Relaxed structures: Fm-3m Ir(100) on Fm-3m NaBr(100)

5 cells of Ir(100) on 2 of NaBr(100), with [031] along [001]; the film is strained by −2.8% and −2.8% in the plane and +2.1% along its normal. The learned potential PET-MAD placed the film on the substrate, for up to three pairs of terminations. DFT then relaxed up to 6 Å on each side of the interface, with the rest of the substrate held and the rest of the film rigid, and the same atoms of each slab alone.

The interface (Br14Ir35Na14), relaxed in r2SCAN+rVV10:
63
Lattice="4.165 4.165 0 -4.165 4.165 0 0 0 46.08" pbc="T T F"
Br -2.081 6.242 6.957
Br 2.084 6.242 6.957
Na -4.162 4.162 7.087
Na 0.003 4.162 7.087
Na -2.074 2.085 9.948
Na -2.074 6.25 9.948
Br 0 4.162 9.986
Br 0 8.327 9.986
Na 0 0 12.918
Br -2.083 2.083 12.918
Br 2.083 2.083 12.918
Na 0 4.165 12.918
Br 0 0 15.863
Na -2.082 2.082 15.863
Na 2.083 2.083 15.863
Br 0 4.165 15.863
Na 0 0 18.808
Br -2.082 2.082 18.808
Br 2.083 2.083 18.808
Na 0 4.165 18.808
Na 2.033 6.192 21.743
Na -2.051 6.259 21.744
Br -0.04 4.104 21.763
Br -4.143 4.182 21.764
Na -0.146 4.045 24.724
Na -4.052 4.204 24.721
Br 1.917 6.084 24.702
Br -1.95 6.329 24.708
Ir 1.237 5.742 27.423
Ir -1.283 6.628 27.421
Ir -0.413 0.778 27.543
Ir 0.366 3.263 27.543
Ir -2.106 4.103 27.532
Ir 1.235 1.601 29.401
Ir -1.281 2.44 29.401
Ir 2.059 4.103 29.383
Ir -0.427 4.949 29.374
Ir 0.381 7.422 29.375
Ir -0.438 0.768 31.351
Ir 0.392 3.273 31.352
Ir -2.105 4.103 31.354
Ir 1.225 5.768 31.351
Ir -1.271 6.603 31.351
Ir 1.227 1.605 33.319
Ir -1.272 2.438 33.319
Ir 2.06 4.104 33.319
Ir -0.439 4.937 33.319
Ir 0.394 7.436 33.319
Ir -0.439 0.77 35.285
Ir 0.394 3.269 35.285
Ir -2.105 4.102 35.285
Ir 1.227 5.768 35.285
Ir -1.272 6.601 35.285
Ir 1.228 1.601 37.243
Ir -1.271 2.434 37.243
Ir 2.061 4.1 37.243
Ir -0.438 4.934 37.243
Ir 0.395 7.433 37.243
Ir -0.436 0.767 39.128
Ir 0.397 3.266 39.128
Ir -2.102 4.099 39.128
Ir 1.23 5.765 39.128
Ir -1.269 6.598 39.128

The strained slab of Fm-3m Ir(100) alone (Ir35), relaxed in r2SCAN+rVV10:
35
Lattice="4.165 4.165 0 -4.165 4.165 0 0 0 25.6" pbc="T T F"
Ir -0.437 0.771 6.992
Ir 0.397 3.27 6.992
Ir -2.102 4.103 6.992
Ir 1.229 5.769 6.992
Ir -1.269 6.603 6.992
Ir 1.228 1.606 8.876
Ir -1.271 2.439 8.876
Ir 2.061 4.105 8.877
Ir -0.439 4.937 8.876
Ir 0.395 7.437 8.877
Ir -0.44 0.774 10.836
Ir 0.394 3.273 10.836
Ir -2.105 4.106 10.836
Ir 1.226 5.772 10.836
Ir -1.272 6.605 10.835
Ir 1.226 1.609 12.8
Ir -1.273 2.442 12.8
Ir 2.059 4.108 12.8
Ir -0.44 4.941 12.8
Ir 0.393 7.44 12.8
Ir -0.439 0.774 14.766
Ir 0.394 3.273 14.766
Ir -2.105 4.106 14.766
Ir 1.227 5.772 14.766
Ir -1.272 6.605 14.766
Ir 1.228 1.606 16.724
Ir -1.271 2.439 16.724
Ir 2.061 4.105 16.724
Ir -0.438 4.938 16.724
Ir 0.395 7.437 16.724
Ir -0.436 0.771 18.608
Ir 0.397 3.27 18.608
Ir -2.102 4.103 18.608
Ir 1.23 5.769 18.608
Ir -1.269 6.602 18.608
